Relaxed crystal structures

Cd3Zn12RuSe16 (I-42m), relaxed in r2SCAN:
{"group": "I-42m", "cell": {"a": 11.605, "c": 11.306}, "sites": [["Cd", "2a", 0, 0, 0], ["Cd", "4c", 0, 0.5, 0], ["Zn", "8i", 0.2459, 0.2459, 0.001], ["Zn", "16j", 0.0002, 0.2475, 0.2579], ["Ru", "2b", 0, 0, 0.5], ["Se", "8i", 0.1274, 0.1274, 0.3853], ["Se", "8i", 0.129, 0.129, 0.865], ["Se", "16j", 0.1279, 0.366, 0.1325]]}

Cd3Zn12RuSe16 (I-42m), relaxed in r2SCANh:
{"group": "I-42m", "cell": {"a": 11.616, "c": 11.305}, "sites": [["Cd", "2a", 0, 0, 0], ["Cd", "4c", 0, 0.5, 0], ["Zn", "8i", 0.2454, 0.2454, 0.0011], ["Zn", "16j", 0.0003, 0.2475, 0.2582], ["Ru", "2b", 0, 0, 0.5], ["Se", "8i", 0.128, 0.128, 0.3855], ["Se", "8i", 0.1288, 0.1288, 0.8646], ["Se", "16j", 0.1277, 0.3659, 0.1325]]}

Cd3Zn12VSe16 (R3m), relaxed in r2SCAN:
{"group": "R3m", "cell": {"a": 16.264, "c": 10.045}, "sites": [["Cd", "9b", 0.166, 0.834, 0], ["Zn", "9b", 0.0827, 0.9173, 0.3326], ["Zn", "9b", 0.2488, 0.7512, 0.6661], ["Zn", "18c", 0.0005, 0.2477, 0.6631], ["V", "3a", 0, 0, 0.6812], ["Se", "3a", 0, 0, 0.9319], ["Se", "9b", 0.0821, 0.9179, 0.5783], ["Se", "9b", 0.1663, 0.8337, 0.2601], ["Se", "9b", 0.2532, 0.7468, 0.9107], ["Se", "18c", 0.0866, 0.4115, 0.5761]]}

Cd3Zn12MnSe16 (I-43m), relaxed in r2SCAN:
{"group": "I-43m", "cell": {"a": 11.53}, "sites": [["Cd", "6b", 0, 0.5, 0.5], ["Zn", "24g", 0.2488, 0.2488, 0], ["Mn", "2a", 0, 0, 0], ["Se", "8c", 0.1262, 0.1262, 0.1262], ["Se", "24g", 0.1313, 0.1313, 0.6304]]}

Cd4Zn11CrSe16 (I222), relaxed in r2SCAN:
{"group": "I222", "cell": {"a": 11.382, "b": 11.663, "c": 11.694}, "sites": [["Cd", "8k", 0.2449, 0.2512, 0.0007], ["Zn", "2a", 0, 0, 0], ["Zn", "2b", 0.5, 0, 0], ["Zn", "2c", 0, 0, 0.5], ["Zn", "8k", 0.0004, 0.2434, 0.7432], ["Zn", "8k", 0.2458, 0.4993, 0.2514], ["Cr", "2d", 0, 0.5, 0], ["Se", "8k", 0.1135, 0.3754, 0.1374], ["Se", "8k", 0.1194, 0.118, 0.868], ["Se", "8k", 0.1196, 0.3784, 0.6283], ["Se", "8k", 0.1238, 0.116, 0.3721]]}

Cd3Zn12CoSe16 (I-43m), relaxed in r2SCAN:
{"group": "I-43m", "cell": {"a": 11.492}, "sites": [["Cd", "6b", 0, 0.5, 0.5], ["Zn", "24g", 0.2473, 0.2473, 0.0002], ["Co", "2a", 0, 0, 0], ["Se", "8c", 0.3784, 0.3784, 0.3784], ["Se", "24g", 0.1322, 0.1322, 0.37]]}

Cd4Zn11TiSe16 (I-42m), relaxed in r2SCAN:
{"group": "I-42m", "cell": {"a": 11.579, "c": 11.657}, "sites": [["Cd", "8i", 0.2494, 0.2494, 0.0001], ["Zn", "2a", 0, 0, 0], ["Zn", "4c", 0, 0.5, 0], ["Zn", "16j", 0.0007, 0.252, 0.7533], ["Ti", "2b", 0, 0, 0.5], ["Se", "8i", 0.1191, 0.1191, 0.1302], ["Se", "8i", 0.1234, 0.1234, 0.637], ["Se", "16j", 0.1177, 0.3796, 0.3703]]}

CuCd3Zn12Se16 (I-43m), relaxed in r2SCAN:
{"group": "I-43m", "cell": {"a": 11.475}, "sites": [["Cu", "2a", 0, 0, 0], ["Cd", "6b", 0, 0.5, 0.5], ["Zn", "24g", 0.2465, 0.2465, 0.0009], ["Se", "8c", 0.121, 0.121, 0.121], ["Se", "24g", 0.132, 0.132, 0.6304]]}
